Relaxed structures: P63/mmc BN(0001) on P-3m1 SrMg2Sb2(0001)

13 cells of BN(0001) on 4 of SrMg2Sb2(0001), with [52-70] along [11-20]; the film is strained by +4.5% and +4.5% in the plane and +0.4% along its normal. The learned potential PET-MAD placed the film on the substrate, for up to three pairs of terminations. DFT then relaxed up to 6 Å on each side of the interface, with the rest of the substrate held and the rest of the film rigid, and the same atoms of each slab alone.

The strained slab of P63/mmc BN(0001) alone (78 B and 78 N atoms), relaxed in r2SCAN+rVV10:
156
Lattice="9.4272 0 0 -4.7136 8.1642 0 0 0 30.24" pbc="T T F"
N 3.066 0.112 6.703
B 1.616 0.531 6.705
N 5.604 0.74 6.703
B 4.154 1.159 6.705
N 8.142 1.368 6.703
B 6.692 1.787 6.705
N 1.253 1.996 6.703
B -0.197 2.415 6.705
N 3.791 2.624 6.703
B 2.341 3.043 6.705
N 6.329 3.252 6.703
B 4.879 3.671 6.705
N -0.56 3.88 6.703
B -2.01 4.299 6.705
N 1.979 4.508 6.703
B 0.528 4.927 6.705
N 4.517 5.136 6.703
B 3.066 5.555 6.705
N -2.373 5.764 6.703
B 5.604 6.183 6.705
N 0.166 6.392 6.703
B -1.285 6.811 6.705
N 2.704 7.02 6.704
B 1.253 7.439 6.705
N -4.185 7.648 6.703
B 3.791 8.067 6.705
B 3.053 0.107 10.086
N 1.603 0.525 10.086
B 5.591 0.735 10.086
N 4.141 1.153 10.086
B 8.13 1.363 10.086
N 6.679 1.782 10.086
B 1.241 1.991 10.086
N -0.21 2.41 10.086
B 3.779 2.619 10.086
N 2.329 3.038 10.086
B 6.316 3.247 10.086
N 4.866 3.665 10.086
B -0.573 3.875 10.086
N -2.023 4.294 10.086
B 1.966 4.503 10.086
N 0.515 4.921 10.086
B 4.504 5.131 10.086
N 3.053 5.549 10.086
B -2.385 5.759 10.086
N 5.591 6.178 10.086
B 0.153 6.387 10.085
N -1.298 6.806 10.086
B 2.691 7.015 10.087
N 1.241 7.433 10.086
B -4.199 7.643 10.085
N 3.778 8.061 10.086
N 3.053 0.109 13.501
B 1.602 0.527 13.501
N 5.591 0.737 13.501
B 4.14 1.155 13.501
N 8.129 1.365 13.501
B 6.678 1.784 13.501
N 1.24 1.993 13.501
B -0.211 2.412 13.501
N 3.778 2.621 13.501
B 2.327 3.04 13.501
N 6.316 3.249 13.501
B 4.865 3.668 13.501
N -0.573 3.877 13.501
B -2.024 4.295 13.501
N 1.965 4.505 13.501
B 0.515 4.923 13.501
N 4.503 5.133 13.501
B 3.053 5.552 13.501
N -2.386 5.761 13.501
B 5.591 6.18 13.501
N 0.152 6.389 13.501
B -1.298 6.808 13.501
N 2.69 7.017 13.501
B 1.24 7.436 13.501
N -4.199 7.645 13.501
B 3.778 8.064 13.501
B 3.053 0.109 16.748
N 1.602 0.527 16.748
B 5.591 0.737 16.748
N 4.14 1.155 16.748
B 8.129 1.365 16.748
N 6.678 1.784 16.748
B 1.24 1.993 16.748
N -0.211 2.412 16.748
B 3.778 2.621 16.748
N 2.327 3.04 16.748
B 6.316 3.249 16.748
N 4.865 3.668 16.748
B -0.573 3.877 16.748
N -2.024 4.295 16.748
B 1.965 4.505 16.748
N 0.515 4.923 16.748
B 4.503 5.133 16.748
N 3.053 5.552 16.748
B -2.386 5.761 16.748
N 5.591 6.18 16.748
B 0.152 6.389 16.748
N -1.298 6.808 16.748
B 2.69 7.017 16.748
N 1.24 7.436 16.748
B -4.199 7.645 16.748
N 3.778 8.064 16.748
N 3.055 0.102 20.186
B 1.606 0.521 20.186
N 5.593 0.73 20.186
B 4.144 1.149 20.186
N 8.132 1.357 20.186
B 6.682 1.776 20.186
N 1.243 1.986 20.186
B -0.207 2.405 20.186
N 3.781 2.614 20.186
B 2.331 3.033 20.186
N 6.319 3.242 20.186
B 4.869 3.66 20.186
N -0.57 3.87 20.186
B -2.02 4.288 20.186
N 1.968 4.498 20.186
B 0.518 4.917 20.186
N 4.506 5.126 20.186
B 3.056 5.545 20.186
N -2.383 5.754 20.186
B 5.594 6.173 20.186
N 0.155 6.382 20.186
B -1.295 6.801 20.186
N 2.693 7.01 20.186
B 1.243 7.429 20.186
N -4.196 7.638 20.186
B 3.782 8.057 20.186
B 3.056 0.123 23.59
N 1.606 0.542 23.592
B 5.594 0.751 23.59
N 4.144 1.17 23.592
B 8.132 1.379 23.59
N 6.682 1.798 23.592
B 1.243 2.007 23.59
N -0.207 2.426 23.592
B 3.781 2.636 23.59
N 2.331 3.054 23.592
B 6.319 3.264 23.59
N 4.869 3.682 23.592
B -0.57 3.892 23.59
N -2.02 4.31 23.592
B 1.968 4.52 23.59
N 0.518 4.938 23.592
B 4.506 5.148 23.59
N 3.056 5.566 23.592
B -2.383 5.776 23.59
N 5.594 6.194 23.592
B 0.155 6.404 23.59
N -1.295 6.822 23.592
B 2.693 7.032 23.59
N 1.243 7.45 23.592
B -4.196 7.66 23.59
N 3.781 8.078 23.592
